Relaxed structures from a DFT study of self-trapped holes (a peroxide at charge +2) in amorphous In-Ga-Zn oxide (In:Ga:Zn = 1:4:1)

They can include metastable forms and reference structures, such as a clean host or a free molecule. Learned potentials proposed many of the starting structures, and made any amorphous part.

A periodic cell (Ga48In12O102Zn12), relaxed in r2SCAN:
174
Lattice="12.9088 0 0 0 12.9088 0 0 0 12.9088" pbc="T T T"
In 2.796 10.024 0.041
O 8.135 1.303 0.09
O 1.679 6.631 0.152
In 1.34 0.133 0.41
O 6.816 6.09 0.435
O 10.854 9.403 0.383
O 4.962 10.838 0.442
Ga 7.297 4.204 0.477
O 12.492 1.254 0.738
Zn 10.906 0.163 0.987
O 0.135 3.675 0.967
Ga 4.664 12.602 1.05
Ga 6.372 9.599 1.118
O 12.838 11.469 1.119
O 10.132 2.165 1.215
Ga 0.864 5.351 1.171
Ga 8.669 6.71 1.192
O 7.884 10.732 1.159
O 4.226 6.55 1.32
In 11.706 7.79 1.476
O 3.904 2.503 1.601
O 8.738 4.881 1.622
O 2.916 12.456 1.623
O 6.979 2.914 1.79
Ga 8.473 1.723 1.997
Ga 11.766 2.725 2.008
Ga 5.886 6.981 2.008
O 7.518 7.971 2.025
O 2.31 9.666 1.997
O 5.682 0.284 2.435
O 10.03 7.144 2.399
O 5.245 8.826 2.444
O 0.012 6.364 2.489
Ga 0.688 10.474 2.485
O 2.041 4.755 2.592
O 9.345 12.833 2.652
Ga 2.663 3.071 2.812
Ga 8.428 11.149 2.915
In 5.498 2.311 3.042
Zn 3.666 5.663 2.975
O 12.7 8.979 3.045
Ga 3.544 9.056 3.146
O 11.201 4.096 3.204
Ga 9.352 4.326 3.274
O 11.852 1.409 3.496
O 1.774 1.618 3.452
Zn 2.711 12.799 3.547
O 5.505 6.049 3.557
O 8.778 2.554 3.699
Ga 0.733 7.522 3.702
O 9.464 9.97 3.82
O 1.267 11.515 3.849
O 4.102 3.56 4.004
O 2.586 7.63 3.978
In 8.953 7.899 3.98
O 6.92 11.063 3.958
Ga 10.568 0.227 4.112
Zn 5.72 12.471 4.252
Zn 12.489 4.896 4.391
O 8.717 5.643 4.435
Zn 6.067 9.417 4.488
O 4.179 10.082 4.491
Ga 0.377 1.711 4.65
O 11.452 11.602 4.606
O 6.159 1.406 4.936
O 7.181 7.971 5.046
O 3.921 12.723 5.14
O 0.034 6.647 5.15
O 0.419 3.389 5.34
Ga 6.098 6.481 5.268
Ga 0.291 11.463 5.41
O 10.357 8.286 5.548
Ga 10.524 10.153 5.468
O 9.697 0.564 5.671
In 8.053 1.839 5.657
Ga 4.067 4.139 5.786
Ga 3.029 7.167 5.809
O 2.721 5.386 5.92
O 4.776 7.638 5.924
Ga 3.533 11.048 5.918
O 0.455 0.383 5.955
O 5.724 4.868 6.143
Ga 8.973 5.305 6.214
Ga 11.628 7.246 6.283
O 12.406 10.008 6.338
Zn 4.527 1.292 6.447
O 10.727 5.628 6.544
O 1.827 10.928 6.507
O 3.126 2.787 6.601
O 8.356 3.614 6.574
Ga 1.45 3.577 6.92
O 9.547 10.849 6.91
O 1.965 8 7.034
O 4.701 10.438 7.174
O 7.721 6.015 7.382
Ga 0.935 9.501 7.412
Ga 9.941 12.604 7.394
O 5.836 2.481 7.545
Zn 5.352 8.615 7.535
Ga 6.782 4.136 7.649
O 0.393 4.839 7.748
Ga 0.397 0.497 7.812
O 8.603 1.038 7.93
O 12.395 7.705 7.925
Zn 11.4 4.793 8.125
O 4.454 0.297 8.245
O 0.84 2.245 8.188
O 11.586 12.904 8.232
In 1.398 6.469 8.406
O 10.991 2.978 8.567
O 6.967 8.665 8.551
Ga 5.058 11.513 8.617
O 4.219 7.563 8.732
In 8.535 10.066 8.741
O 6.898 11.546 8.682
Ga 7.94 7.131 8.816
O 9.515 8.14 8.823
O 2.917 5.102 8.948
Ga 9.294 2.46 8.966
Ga 5.109 1.842 9.111
O 1.507 12.725 9.141
O 8.086 3.767 9.152
O 5.768 4.651 9.192
O 1.486 9.84 9.172
Ga 11.177 7.549 9.299
Ga 7.811 0.039 9.437
O 9.398 11.913 9.356
Ga 12.525 2.716 9.536
Ga 4.485 5.896 9.451
O 10.914 5.78 9.726
In 3.149 8.77 9.996
O 6.608 1.296 10.144
O 4.437 10.532 10.065
O 3.744 2.383 10.231
Ga 1.132 11.301 10.227
Zn 2.23 1.174 10.287
O 1.499 7.268 10.302
In 10.992 12.776 10.439
Zn 2.34 4.181 10.496
O 7.494 6.335 10.452
O 9.419 1.434 10.552
Ga 7.106 4.395 10.575
O 12.495 1.3 10.74
O 0.499 3.796 10.727
O 11.648 8.307 10.876
O 12.334 11.224 10.916
O 8.897 9.802 11.129
O 4.833 6.367 11.233
Zn 5.752 10.528 11.43
O 7.185 11.975 11.518
In 10.578 5.309 11.73
Ga 6.435 7.109 11.765
Ga 0.463 7.487 11.812
Ga 10.055 8.591 11.798
O 2.074 11.636 11.812
O 11.122 3.32 11.908
O 8.609 4.103 11.936
Ga 6.697 0.861 11.958
O 6.119 3.584 12.004
O 3.518 8.416 11.992
O 1.9 1.778 12.163
Ga 9.515 2.421 12.183
Ga 0.036 2.634 12.22
O 3.066 4.566 12.227
O 6.449 8.849 12.314
In 4.074 2.781 12.422
O 9.396 6.99 12.421
Ga 8.643 11.172 12.355
O 10.241 12.084 12.436
O 4.971 0.803 12.52
Ga 3.454 6.429 12.553
O 0.691 9.163 12.644
Ga 12.233 10.413 12.562
O 12.11 6.38 12.772

A periodic cell (Ga48In12O102Zn12, charge +2), relaxed in r2SCAN:
174
Lattice="12.9088 0 0 0 12.9088 0 0 0 12.9088" pbc="T T T"
O 8.114 1.29 0.103
In 3.005 10.4 0.166
O 10.666 9.447 0.333
In 1.266 0.156 0.491
Ga 7.244 4.258 0.483
O 6.722 6.115 0.46
O 5.06 10.967 0.473
O 12.408 1.231 0.746
Zn 10.769 0.219 1.01
O 0.037 3.638 0.956
Ga 0.846 5.246 1.099
Ga 6.388 9.682 1.129
O 12.87 11.423 1.133
Ga 4.734 12.736 1.12
O 10.075 2.22 1.227
Ga 8.818 6.708 1.228
O 7.911 10.75 1.171
O 4.142 6.837 1.405
In 11.828 7.936 1.357
O 3.921 2.492 1.625
O 8.714 4.902 1.625
O 2.954 12.408 1.573
O 6.94 2.951 1.764
Ga 8.415 1.749 1.998
O 0.509 6.752 2.023
Ga 5.939 7.018 2.037
O 2.351 9.628 1.961
Ga 11.706 2.73 2.055
O 7.632 7.908 2.052
O 10.226 7.148 2.374
O 5.761 0.377 2.488
O 2.05 4.717 2.521
O 5.356 8.889 2.473
Ga 0.723 10.422 2.496
O 9.358 12.848 2.645
Ga 2.679 3.062 2.854
Ga 8.454 11.159 2.934
Zn 3.566 5.773 2.997
In 5.54 2.397 3.124
Ga 3.599 9.026 3.124
O 12.694 9.004 3.144
O 11.165 4.129 3.232
Ga 9.309 4.32 3.272
O 1.768 1.586 3.417
O 11.834 1.425 3.509
O 5.45 6.057 3.531
Ga 0.77 7.503 3.644
Zn 2.728 12.78 3.551
O 8.701 2.566 3.705
O 9.477 9.959 3.816
O 1.274 11.527 3.821
In 8.999 7.881 3.933
O 2.631 7.611 3.975
O 6.947 11.109 3.979
Ga 10.567 0.223 4.123
O 4.079 3.546 4.053
Zn 5.756 12.514 4.298
O 8.702 5.654 4.423
Zn 6.12 9.448 4.495
O 4.199 10.06 4.49
Ga 0.386 1.663 4.64
O 11.442 11.6 4.607
Zn 12.188 4.746 4.752
O 6.142 1.443 5.011
O 12.869 6.577 4.976
O 7.196 7.961 5.004
O 3.934 12.723 5.135
Ga 6.094 6.494 5.24
O 0.383 3.306 5.399
Ga 0.281 11.445 5.378
Ga 10.515 10.139 5.466
O 10.321 8.264 5.571
O 9.707 0.583 5.678
In 8.056 1.842 5.696
Ga 4.058 4.162 5.827
Ga 3.042 7.18 5.815
O 2.716 5.407 5.903
Ga 3.532 11.042 5.894
O 0.459 0.355 5.954
O 4.787 7.637 5.952
O 5.734 4.881 6.127
Ga 8.978 5.299 6.199
Ga 11.654 7.237 6.184
O 12.387 9.998 6.326
O 10.808 5.512 6.375
Zn 4.512 1.315 6.468
O 1.821 10.929 6.471
O 3.115 2.802 6.635
O 8.359 3.621 6.607
Ga 1.432 3.535 6.942
O 9.516 10.854 6.887
O 1.906 7.999 6.987
O 4.63 10.452 7.222
O 7.751 6.012 7.388
Ga 0.935 9.529 7.375
Ga 9.932 12.601 7.388
Zn 5.295 8.633 7.547
O 5.769 2.555 7.601
Ga 6.756 4.181 7.666
O 0.401 4.841 7.727
Ga 0.392 0.479 7.806
O 8.565 1.036 7.918
O 12.347 7.631 7.865
Zn 11.411 4.759 8.071
O 0.808 2.229 8.216
O 11.574 12.903 8.241
O 4.403 0.337 8.276
In 1.379 6.494 8.389
O 10.944 2.966 8.558
O 6.88 8.678 8.596
Ga 5 11.55 8.638
In 8.467 10.082 8.68
O 6.841 11.561 8.714
Ga 7.857 7.143 8.816
O 4.117 7.623 8.76
O 9.421 8.157 8.761
Ga 9.237 2.472 8.95
O 2.902 5.146 8.932
Ga 5.067 1.865 9.145
O 8.013 3.761 9.171
O 5.744 4.782 9.217
Ga 11.053 7.511 9.158
O 1.414 9.86 9.156
O 1.489 12.715 9.155
O 9.366 11.901 9.335
Ga 7.793 0.052 9.438
Ga 12.449 2.647 9.542
Ga 4.421 5.973 9.506
O 10.848 5.753 9.643
In 3.092 8.881 9.991
O 4.408 10.589 10.131
O 6.566 1.301 10.156
Zn 2.257 3.969 10.233
Ga 1.044 11.308 10.229
O 3.676 2.406 10.284
O 1.463 7.331 10.295
Zn 2.188 1.093 10.388
In 10.95 12.752 10.426
O 9.362 1.422 10.536
O 7.485 6.368 10.486
Ga 7.061 4.418 10.592
O 0.449 3.737 10.713
O 11.498 8.291 10.745
O 12.473 1.243 10.764
O 12.264 11.156 10.913
O 8.77 9.773 11.11
O 4.75 6.556 11.284
Zn 5.862 10.539 11.352
Ga 0.189 7.624 11.544
O 7.224 11.98 11.515
In 10.644 5.284 11.667
Ga 6.457 7.129 11.798
Ga 9.948 8.577 11.752
O 1.975 11.686 11.818
O 11.066 3.284 11.852
O 8.533 4.099 11.942
Ga 6.7 0.837 11.95
O 5.998 3.679 12.018
O 2.94 4.554 12.017
O 3.182 8.652 12.058
O 1.879 1.781 12.231
Ga 9.444 2.432 12.168
Ga 12.87 2.586 12.219
O 9.474 6.924 12.418
O 6.337 8.865 12.358
Ga 8.669 11.146 12.365
O 10.261 12.066 12.44
O 4.972 0.813 12.508
In 4.049 2.747 12.467
O 2.168 5.636 12.641
O 12.322 6.28 12.621
Ga 3.54 6.945 12.622
Ga 12.099 10.468 12.609
O 0.354 8.974 12.803

A periodic cell (Ga48In12O102Zn12, charge +2), relaxed in HSE06:
174
Lattice="12.9088 0 0 0 12.9088 0 0 0 12.9088" pbc="T T T"
O 8.108 1.303 0.099
In 2.99 10.409 0.143
O 10.69 9.433 0.342
In 1.249 0.152 0.464
Ga 7.244 4.263 0.483
O 6.692 6.107 0.473
O 5.015 11.005 0.459
O 12.405 1.224 0.749
Zn 10.755 0.222 0.999
O 0.041 3.632 0.951
Ga 0.852 5.239 1.087
Ga 6.324 9.761 1.092
O 12.9 11.405 1.11
Ga 4.687 12.774 1.111
O 10.08 2.21 1.22
O 7.899 10.732 1.182
Ga 8.879 6.68 1.263
O 4.141 6.938 1.429
In 11.852 7.938 1.368
O 3.925 2.507 1.61
O 8.727 4.882 1.626
O 2.92 12.438 1.561
O 6.944 2.955 1.771
Ga 8.425 1.763 1.987
Ga 11.711 2.719 2.047
O 0.514 6.737 2.025
Ga 5.972 7.03 2.049
O 2.39 9.657 1.952
O 7.687 7.819 2.11
O 10.277 7.139 2.398
O 5.707 0.379 2.492
O 2.069 4.717 2.505
O 5.414 8.917 2.466
Ga 0.755 10.426 2.484
O 9.359 12.838 2.648
Ga 2.697 3.069 2.853
Ga 8.458 11.149 2.939
Zn 3.552 5.813 2.978
In 5.542 2.392 3.113
Ga 3.634 9.006 3.093
O 12.732 9.005 3.123
O 11.174 4.11 3.229
Ga 9.325 4.313 3.274
O 1.775 1.613 3.442
O 11.835 1.416 3.51
O 5.43 6.081 3.53
Ga 0.773 7.496 3.64
Zn 2.712 12.797 3.551
O 8.713 2.563 3.694
O 9.471 9.945 3.824
O 1.257 11.543 3.811
In 9.005 7.865 3.941
O 2.63 7.627 3.969
O 6.972 11.133 4.003
Ga 10.564 0.219 4.121
O 4.096 3.52 4.055
Zn 5.763 12.527 4.299
O 8.732 5.639 4.431
Zn 6.152 9.462 4.487
O 4.213 10.04 4.468
Ga 0.38 1.659 4.642
O 11.43 11.599 4.621
Zn 12.187 4.743 4.752
O 6.159 1.454 5.003
O 12.857 6.583 4.968
O 7.196 7.948 5.009
O 3.937 12.715 5.129
Ga 6.071 6.505 5.237
O 0.361 3.293 5.413
Ga 0.278 11.44 5.37
Ga 10.509 10.136 5.468
O 10.328 8.264 5.57
O 9.697 0.589 5.671
In 8.065 1.856 5.666
Ga 4.055 4.17 5.814
Ga 3.04 7.188 5.808
O 2.726 5.418 5.863
Ga 3.547 11.027 5.863
O 0.45 0.345 5.956
O 4.779 7.638 5.968
O 5.728 4.895 6.13
Ga 8.974 5.286 6.208
Ga 11.645 7.224 6.186
O 12.391 10.009 6.337
O 10.803 5.505 6.386
O 1.836 10.901 6.431
Zn 4.498 1.321 6.473
O 3.103 2.82 6.629
O 8.337 3.613 6.605
Ga 1.415 3.518 6.942
O 9.514 10.861 6.887
O 1.902 7.986 6.993
O 4.646 10.464 7.197
O 7.774 5.997 7.415
Ga 0.949 9.531 7.359
Ga 9.925 12.609 7.376
O 5.738 2.573 7.618
Zn 5.29 8.641 7.558
Ga 6.743 4.186 7.672
O 0.415 4.839 7.733
Ga 0.367 0.477 7.802
O 8.569 1.025 7.923
O 12.334 7.614 7.864
Zn 11.423 4.765 8.084
O 11.552 0 8.243
O 0.777 2.222 8.211
O 4.407 0.337 8.279
In 1.373 6.495 8.39
O 10.925 2.981 8.577
O 6.899 8.68 8.576
Ga 4.997 11.55 8.62
In 8.471 10.079 8.653
O 6.835 11.545 8.733
Ga 7.863 7.146 8.825
O 4.129 7.645 8.791
O 9.423 8.165 8.773
Ga 9.225 2.466 8.956
O 2.898 5.175 8.958
O 1.416 9.873 9.139
Ga 5.069 1.857 9.155
O 7.986 3.737 9.177
O 5.756 4.825 9.221
Ga 11.053 7.518 9.164
O 1.463 12.721 9.151
O 9.352 11.882 9.347
Ga 7.792 0.044 9.421
Ga 12.425 2.619 9.547
Ga 4.419 5.991 9.522
O 10.857 5.764 9.656
In 3.072 8.89 9.985
O 4.404 10.582 10.104
O 6.563 1.268 10.158
Zn 2.245 3.974 10.233
Ga 1.025 11.31 10.216
O 3.679 2.405 10.291
O 1.445 7.347 10.28
Zn 2.2 1.084 10.386
In 10.927 12.733 10.432
O 9.359 1.42 10.538
O 7.486 6.388 10.504
Ga 7.063 4.436 10.594
O 0.437 3.707 10.701
O 12.429 1.229 10.771
O 11.494 8.282 10.758
O 12.257 11.149 10.915
O 8.764 9.744 11.146
O 4.748 6.558 11.306
Zn 5.882 10.514 11.29
Ga 0.186 7.615 11.543
O 7.216 11.956 11.543
In 10.673 5.284 11.666
Ga 6.454 7.127 11.822
Ga 9.953 8.561 11.776
O 1.965 11.68 11.799
O 11.059 3.292 11.865
O 8.525 4.102 11.942
Ga 6.707 0.812 11.951
O 5.997 3.702 12.016
O 2.91 4.537 12.029
O 3.167 8.665 12.042
O 1.858 1.767 12.216
Ga 9.435 2.441 12.157
Ga 12.864 2.577 12.216
O 9.508 6.903 12.446
O 6.312 8.87 12.366
Ga 8.666 11.125 12.377
O 10.245 12.058 12.439
O 4.982 0.841 12.511
In 4.07 2.771 12.46
O 12.352 6.261 12.614
Ga 3.552 6.978 12.638
Ga 12.115 10.447 12.606
O 2.23 5.619 12.67
O 0.36 8.954 12.803

A periodic cell (Ga48In12O102Zn12), relaxed in HSE06:
174
Lattice="12.9088 0 0 0 12.9088 0 0 0 12.9088" pbc="T T T"
In 2.782 10.004 0.035
O 8.145 1.328 0.086
O 1.675 6.554 0.072
In 1.336 0.118 0.402
O 6.808 6.085 0.435
O 10.868 9.401 0.378
Ga 7.306 4.207 0.468
O 4.947 10.84 0.451
O 12.506 1.248 0.761
Zn 10.904 0.18 0.969
O 0.115 3.677 0.97
Ga 6.364 9.606 1.117
O 12.861 11.45 1.103
Ga 4.655 12.605 1.053
O 10.147 2.173 1.216
Ga 0.877 5.334 1.171
Ga 8.672 6.717 1.193
O 7.884 10.722 1.172
O 4.217 6.597 1.306
In 11.706 7.793 1.465
O 3.922 2.517 1.601
O 8.74 4.891 1.618
O 2.909 12.494 1.623
O 6.991 2.922 1.79
Ga 8.489 1.738 1.986
Ga 11.769 2.734 2.031
Ga 5.885 6.984 1.997
O 7.513 7.961 2.018
O 2.327 9.699 1.995
O 5.665 0.289 2.439
O 0.046 6.412 2.415
O 10.029 7.169 2.395
O 5.252 8.834 2.448
Ga 0.691 10.471 2.486
O 2.069 4.745 2.559
O 9.345 12.836 2.662
Ga 2.69 3.073 2.824
Ga 8.433 11.149 2.921
In 5.512 2.311 3.032
Zn 3.644 5.71 2.956
O 12.711 8.979 3.045
Ga 3.548 9.063 3.14
O 11.201 4.101 3.237
Ga 9.355 4.337 3.263
O 11.852 1.414 3.515
O 1.782 1.645 3.489
O 5.486 6.052 3.539
Zn 2.698 12.812 3.55
O 8.787 2.567 3.684
Ga 0.722 7.5 3.688
O 9.459 9.967 3.834
O 1.242 11.535 3.839
O 4.121 3.527 4.02
O 2.578 7.642 3.966
In 8.96 7.899 3.982
O 6.934 11.075 3.97
Ga 10.569 0.224 4.115
Zn 5.735 12.487 4.254
O 8.734 5.641 4.435
Zn 6.079 9.423 4.466
O 4.181 10.081 4.486
Zn 12.346 4.837 4.606
O 11.441 11.602 4.627
Ga 0.377 1.693 4.668
O 6.184 1.418 4.927
O 7.179 7.955 5.018
O 12.905 6.64 5.123
O 3.93 12.726 5.141
Ga 6.08 6.486 5.244
O 0.379 3.339 5.418
Ga 0.288 11.455 5.409
Ga 10.514 10.153 5.479
In 8.071 1.855 5.618
O 10.344 8.286 5.563
O 9.694 0.573 5.668
Ga 4.066 4.152 5.782
Ga 3.034 7.184 5.793
O 2.744 5.41 5.88
O 4.778 7.649 5.916
Ga 3.548 11.052 5.908
O 0.45 0.367 5.975
O 5.727 4.885 6.142
Ga 8.986 5.287 6.207
Ga 11.621 7.249 6.277
O 12.409 10.011 6.352
Zn 4.522 1.3 6.455
O 10.771 5.569 6.473
O 1.841 10.91 6.474
O 3.123 2.809 6.614
O 8.344 3.606 6.564
O 9.545 10.857 6.917
Ga 1.441 3.535 6.965
O 1.944 7.986 7.015
O 4.706 10.444 7.168
O 7.776 5.998 7.397
Ga 0.955 9.508 7.397
Ga 9.937 12.61 7.389
Zn 5.349 8.62 7.538
O 5.809 2.498 7.562
Ga 6.78 4.137 7.647
Ga 0.375 0.49 7.828
O 0.415 4.838 7.754
O 8.612 1.032 7.936
O 12.377 7.674 7.916
Zn 11.418 4.808 8.129
O 11.566 0.004 8.245
O 4.466 0.289 8.245
O 0.822 2.228 8.227
In 1.408 6.47 8.397
O 6.982 8.66 8.527
O 10.984 3 8.592
Ga 5.062 11.506 8.615
O 4.201 7.578 8.728
In 8.534 10.066 8.735
O 6.9 11.536 8.687
Ga 7.952 7.134 8.815
O 9.516 8.155 8.824
Ga 9.293 2.454 8.973
O 2.916 5.121 8.973
Ga 5.115 1.823 9.121
O 8.066 3.74 9.152
O 5.787 4.701 9.179
O 1.496 9.855 9.154
O 1.488 12.722 9.15
Ga 11.175 7.563 9.298
Ga 7.813 0.035 9.418
Ga 4.485 5.916 9.45
O 9.388 11.902 9.368
Ga 12.497 2.694 9.572
O 10.899 5.795 9.718
In 3.137 8.777 9.989
O 6.61 1.266 10.147
O 4.439 10.526 10.056
O 3.756 2.36 10.242
Ga 1.12 11.295 10.227
Zn 2.226 1.171 10.294
O 1.468 7.301 10.264
Zn 2.345 4.165 10.506
O 7.502 6.349 10.454
In 10.973 12.756 10.45
O 9.425 1.436 10.554
Ga 7.11 4.413 10.566
O 0.509 3.761 10.738
O 12.458 1.281 10.765
O 11.639 8.325 10.865
O 12.33 11.216 10.923
O 8.893 9.791 11.146
O 4.84 6.395 11.223
Zn 5.736 10.529 11.44
O 7.178 11.959 11.548
In 10.579 5.318 11.718
Ga 6.444 7.111 11.771
Ga 0.461 7.471 11.795
Ga 10.059 8.588 11.803
O 2.061 11.608 11.815
O 11.124 3.333 11.902
O 8.619 4.116 11.93
Ga 6.718 0.841 11.96
O 6.135 3.598 11.992
O 3.49 8.416 11.973
O 1.887 1.758 12.165
Ga 9.52 2.436 12.17
Ga 0.032 2.62 12.238
O 3.13 4.547 12.206
O 6.431 8.847 12.324
In 4.107 2.771 12.425
O 9.393 6.991 12.423
Ga 8.641 11.158 12.364
O 10.22 12.094 12.437
O 4.997 0.809 12.535
Ga 3.467 6.416 12.539
O 0.696 9.13 12.649
Ga 12.257 10.388 12.559
O 12.085 6.404 12.74

A periodic cell (Ga48In12O102Zn12, charge +1, net moment 1 μB), relaxed in HSE06:
174
Lattice="12.9088 0 0 0 12.9088 0 0 0 12.9088" pbc="T T T"
O 8.148 1.319 0.088
In 2.787 10.087 0.069
In 1.328 0.126 0.427
O 10.856 9.41 0.369
Ga 7.277 4.198 0.476
O 6.767 6.068 0.45
O 4.948 10.814 0.462
O 12.502 1.242 0.749
Zn 10.89 0.183 0.973
O 0.082 3.671 0.972
Ga 6.388 9.584 1.126
O 12.88 11.431 1.096
Ga 4.676 12.566 1.079
O 10.147 2.19 1.207
Ga 0.812 5.341 1.157
Ga 8.681 6.709 1.203
O 7.891 10.716 1.175
O 4.165 6.705 1.312
In 11.709 7.841 1.476
O 3.928 2.54 1.59
O 8.722 4.888 1.621
O 2.916 12.461 1.612
O 6.982 2.905 1.786
Ga 8.491 1.738 1.986
Ga 5.871 6.985 2.003
O 7.51 7.95 2.005
O 2.318 9.675 2.005
Ga 11.75 2.747 2.056
O 0.118 6.511 2.361
O 10.04 7.168 2.396
O 5.647 0.29 2.463
O 2.077 4.748 2.488
O 5.273 8.847 2.475
Ga 0.692 10.475 2.505
O 9.357 12.839 2.654
Ga 2.696 3.091 2.825
Ga 8.445 11.149 2.924
In 5.515 2.312 3.049
Zn 3.564 5.804 2.969
O 12.692 9.012 3.098
Ga 3.561 9.075 3.148
O 11.194 4.126 3.25
Ga 9.345 4.34 3.266
O 11.852 1.424 3.51
O 1.781 1.65 3.462
O 5.435 6.048 3.527
Zn 2.714 12.823 3.55
O 8.787 2.566 3.681
Ga 0.718 7.531 3.716
O 9.47 9.96 3.828
O 1.244 11.565 3.833
O 4.11 3.489 4.035
O 2.585 7.646 3.97
In 8.963 7.895 3.985
O 6.953 11.086 3.981
Ga 10.572 0.229 4.116
Zn 5.748 12.489 4.28
O 8.722 5.643 4.437
Zn 6.09 9.433 4.46
O 4.189 10.096 4.492
O 11.441 11.608 4.623
Ga 0.386 1.69 4.656
Zn 12.259 4.816 4.718
O 6.192 1.421 4.939
O 7.171 7.945 4.998
O 12.889 6.639 5.115
O 3.932 12.738 5.148
Ga 6.065 6.483 5.224
O 0.37 3.326 5.429
Ga 0.286 11.462 5.4
Ga 10.517 10.153 5.475
In 8.079 1.854 5.623
O 10.319 8.283 5.583
O 9.706 0.581 5.671
Ga 4.065 4.155 5.781
O 2.744 5.414 5.834
Ga 3.041 7.187 5.803
O 4.782 7.651 5.922
Ga 3.546 11.064 5.912
O 0.448 0.373 5.974
O 5.73 4.887 6.137
Ga 8.986 5.283 6.206
Ga 11.615 7.257 6.272
O 12.407 10.001 6.329
O 10.793 5.538 6.434
Zn 4.519 1.31 6.458
O 1.834 10.915 6.46
O 3.125 2.823 6.635
O 8.349 3.604 6.573
O 9.554 10.86 6.916
Ga 1.436 3.528 6.962
O 1.945 7.989 7.019
O 4.685 10.449 7.185
O 7.792 5.988 7.414
Ga 0.953 9.515 7.376
Ga 9.946 12.612 7.389
Zn 5.367 8.635 7.524
O 5.806 2.507 7.571
Ga 6.78 4.144 7.651
Ga 0.374 0.501 7.824
O 0.419 4.833 7.762
O 8.617 1.036 7.933
O 12.367 7.661 7.912
Zn 11.417 4.804 8.122
O 0.829 2.234 8.245
O 11.57 0.011 8.257
O 4.456 0.297 8.256
In 1.389 6.481 8.4
O 6.99 8.663 8.524
O 10.992 3.001 8.608
Ga 5.059 11.515 8.621
O 4.226 7.615 8.744
In 8.538 10.068 8.727
O 6.896 11.538 8.679
Ga 7.951 7.135 8.822
O 9.515 8.152 8.841
O 2.934 5.154 8.942
Ga 9.296 2.457 8.973
Ga 5.122 1.818 9.121
O 1.474 9.874 9.131
O 1.484 12.72 9.145
O 8.05 3.726 9.161
O 5.772 4.707 9.188
Ga 11.17 7.553 9.296
Ga 7.815 0.036 9.397
Ga 4.495 5.953 9.44
O 9.387 11.902 9.367
Ga 12.5 2.694 9.591
O 10.908 5.784 9.719
In 3.121 8.828 9.948
O 4.429 10.549 10.071
O 6.606 1.252 10.157
O 3.739 2.354 10.248
O 1.469 7.353 10.242
Ga 1.088 11.298 10.213
Zn 2.203 1.125 10.33
Zn 2.397 4.018 10.334
O 7.487 6.335 10.456
In 10.972 12.753 10.458
O 9.43 1.435 10.553
Ga 7.093 4.395 10.571
O 12.487 1.271 10.782
O 0.576 3.732 10.756
O 11.643 8.289 10.876
O 12.312 11.187 10.923
O 8.892 9.777 11.146
O 4.812 6.408 11.242
Zn 5.744 10.508 11.438
O 7.186 11.923 11.55
In 10.569 5.32 11.722
Ga 6.458 7.092 11.783
Ga 0.434 7.444 11.765
Ga 10.055 8.576 11.801
O 2.026 11.628 11.807
O 11.122 3.335 11.86
O 8.586 4.1 11.94
Ga 6.744 0.79 11.96
O 6.076 3.605 11.998
O 3.313 4.592 12.045
O 3.449 8.499 11.959
O 1.943 1.772 12.202
Ga 9.514 2.435 12.166
Ga 0.01 2.612 12.25
O 6.413 8.825 12.33
In 4.113 2.639 12.436
O 9.38 6.979 12.422
Ga 8.657 11.14 12.368
O 10.216 12.104 12.435
O 5.02 0.735 12.534
Ga 3.469 6.672 12.537
Ga 12.278 10.362 12.561
O 0.687 9.063 12.699
O 1.69 6.327 12.788
O 12.089 6.383 12.768
